Relaxed crystal structures

Li2AlF5 (Cmcm), relaxed in r2SCAN:
{"group": "Cmcm", "cell": {"a": 3.602, "b": 9.882, "c": 9.649}, "sites": [["Li", "8f", 0, 0.1213, 0.0662], ["Al", "4c", 0, 0.813, 0.25], ["F", "4c", 0, 0.2983, 0.25], ["F", "8f", 0, 0.0608, 0.6194], ["F", "8f", 0, 0.3136, 0.613]]}

K2AlF5 (Cmcm), relaxed in r2SCAN:
{"group": "Cmcm", "cell": {"a": 3.698, "b": 13.071, "c": 10.494}, "sites": [["K", "8f", 0, 0.6204, 0.9661], ["Al", "4c", 0, 0.1021, 0.25], ["F", "4c", 0, 0.6021, 0.25], ["F", "8f", 0, 0.0051, 0.1292], ["F", "8f", 0, 0.1974, 0.1261]]}

Cs2LuF5 (Cmcm), relaxed in r2SCAN:
{"group": "Cmcm", "cell": {"a": 4.315, "b": 14.925, "c": 12.007}, "sites": [["Cs", "8f", 0, 0.6236, 0.9608], ["Lu", "4c", 0, 0.0963, 0.25], ["F", "4c", 0, 0.5959, 0.25], ["F", "8f", 0, -0.0039, 0.1256], ["F", "8f", 0, 0.1925, 0.1185]]}

K2YF5 (Cmcm), relaxed in r2SCAN:
{"group": "Cmcm", "cell": {"a": 4.401, "b": 13.135, "c": 12.181}, "sites": [["K", "8f", 0, 0.1389, 0.0644], ["Y", "4c", 0, 0.8389, 0.25], ["F", "4c", 0, 0.3113, 0.25], ["F", "8f", 0, 0.0467, 0.6256], ["F", "8f", 0, 0.2689, 0.6131]]}

Na2YF5 (Cmcm), relaxed in r2SCAN:
{"group": "Cmcm", "cell": {"a": 3.346, "b": 9.948, "c": 12.702}, "sites": [["Na", "8f", 0, 0.1589, 0.0816], ["Y", "4c", 0, 0.9009, 0.25], ["F", "4c", 0, 0.2499, 0.25], ["F", "8f", 0, 0.5103, 0.153], ["F", "8f", 0, 0.809, 0.0907]]}

K2AcF5 (Cmcm), relaxed in r2SCAN:
{"group": "Cmcm", "cell": {"a": 3.805, "b": 11.265, "c": 14.172}, "sites": [["K", "8f", 0, 0.1448, 0.0796], ["Ac", "4c", 0, 0.8904, 0.25], ["F", "4c", 0, 0.245, 0.25], ["F", "8f", 0, 0.4919, 0.155], ["F", "8f", 0, 0.7971, 0.0954]]}

Rb2AcF5 (Cmcm), relaxed in r2SCAN:
{"group": "Cmcm", "cell": {"a": 3.838, "b": 12.258, "c": 14.222}, "sites": [["Rb", "8f", 0, 0.1362, 0.0794], ["Ac", "4c", 0, 0.8813, 0.25], ["F", "4c", 0, 0.2503, 0.25], ["F", "8f", 0, 0.4762, 0.1553], ["F", "8f", 0, 0.7905, 0.0992]]}

Rb2AcF5 (Cmcm), relaxed in r2SCAN:
{"group": "Cmcm", "cell": {"a": 3.78, "b": 12.62, "c": 13.278}, "sites": [["Rb", "8f", 0, 0.8861, 0.0627], ["Ac", "4c", 0, 0.6376, 0.25], ["F", "4c", 0, 0.0078, 0.25], ["F", "8f", 0, 0.2317, 0.1471], ["F", "8f", 0, 0.5575, 0.0869]]}

Rb2AcF5 (Cmcm), relaxed in PBE0:
{"group": "Cmcm", "cell": {"a": 3.785, "b": 12.874, "c": 13.307}, "sites": [["Rb", "8f", 0, 0.8881, 0.0642], ["Ac", "4c", 0, 0.6381, 0.25], ["F", "4c", 0, 0.0123, 0.25], ["F", "8f", 0, 0.2318, 0.1484], ["F", "8f", 0, 0.559, 0.0875]]}

Na2AcF5 (Cmcm), relaxed in PBE0:
{"group": "Cmcm", "cell": {"a": 3.737, "b": 9.815, "c": 13.561}, "sites": [["Na", "8f", 0, 0.1718, 0.078], ["Ac", "4c", 0, 0.9081, 0.25], ["F", "4c", 0, 0.2295, 0.25], ["F", "8f", 0, 0.5132, 0.1498], ["F", "8f", 0, 0.803, 0.0853]]}

Al3O4F (Cmcm), relaxed in PBE0:
{"group": "Cmcm", "cell": {"a": 3.365, "b": 9.55, "c": 10.093}, "sites": [["Al", "8f", 0, 0.1343, 0.0378], ["Al", "4c", 0, 0.8471, 0.25], ["F", "4c", 0, 0.2896, 0.25], ["O", "8f", 0, 0.0352, 0.6155], ["O", "8f", 0, 0.2982, 0.583]]}

Cs2AcF5 (Cmcm), relaxed in PBE0:
{"group": "Cmcm", "cell": {"a": 3.858, "b": 13.707, "c": 13.589}, "sites": [["Cs", "8f", 0, 0.8839, 0.0659], ["Ac", "4c", 0, 0.6317, 0.25], ["F", "4c", 0, 0.0162, 0.25], ["F", "8f", 0, 0.2185, 0.1513], ["F", "8f", 0, 0.5547, 0.0916]]}

LiZn2F5 (Cmcm), relaxed in r2SCAN:
{"group": "Cmcm", "cell": {"a": 3.897, "b": 9.961, "c": 9.979}, "sites": [["Zn", "8f", 0, 0.1374, 0.068], ["Li", "4c", 0, 0.8153, 0.25], ["F", "4c", 0, 0.2292, 0.25], ["F", "8f", 0, 0.0533, 0.6163], ["F", "8f", 0, 0.3137, 0.564]]}
